Relaxed point defects in PdSn4 (P3121)

Each is one defect in a periodic cell, named by the atoms that it adds and removes. Nearby atoms may have rearranged, and its site needn't be the most stable one. Unless it was free, the lattice is the bulk crystal's, which may come from another functional.

One interstitial H atom (HPd9Sn36), relaxed in r2SCAN with the lattice free:
46
Lattice="0.0033 0.0102 8.9185 0.0387 11.9408 -8.905 -10.3495 5.9495 8.9214" pbc="T T T"
Pd -1.019 10.13 -4.47
Sn -0.826 7.384 -3.883
Sn -4.247 13.379 -3.858
Sn -2.533 10.386 -2.062
Pd -1.368 5.973 -1.472
Pd -4.808 11.934 -1.461
Sn -2.14 8.21 0.012
Sn -0.338 11.329 0.019
Sn -5.593 14.172 0.021
Sn -4.178 10.538 0.899
Sn -0.838 4.565 0.961
Pd -1.093 1.805 1.476
Pd -4.463 7.758 1.491
Pd -7.919 13.752 1.499
Sn -0.055 8.955 2.072
Sn -6.719 9.103 2.256
Sn -2.795 5.962 2.993
Sn -2.568 11.963 2.995
Sn -6.211 12.062 3.01
Sn -0.051 2.978 3.873
Sn -3.484 8.933 3.916
Sn -6.96 14.97 3.911
Pd -4.497 4.171 4.467
Pd -7.931 10.133 4.509
Sn -7.764 7.364 5.018
Sn -0.363 0.541 5.921
Sn -2.138 3.739 5.944
Sn -3.781 6.533 5.96
Sn -5.587 9.682 5.985
Sn -7.177 12.517 5.981
Sn -9.047 15.646 5.966
Sn -5.985 4.415 6.869
Sn -9.422 10.464 6.853
Pd -8.264 5.929 7.415
Sn -2.571 1.547 7.994
Sn -5.998 7.485 8.015
Sn -9.42 13.483 8.039
Sn -9.323 8.126 8.66
Sn -3.757 5.41 8.928
Sn -7.182 11.362 8.971
Sn -7.766 4.553 9.839
H -8.156 8.377 10.131
Sn -3.552 3.005 10.974
Sn -9.738 5.951 11.87
Sn -6.032 5.97 11.88
Sn -9.449 11.94 11.908
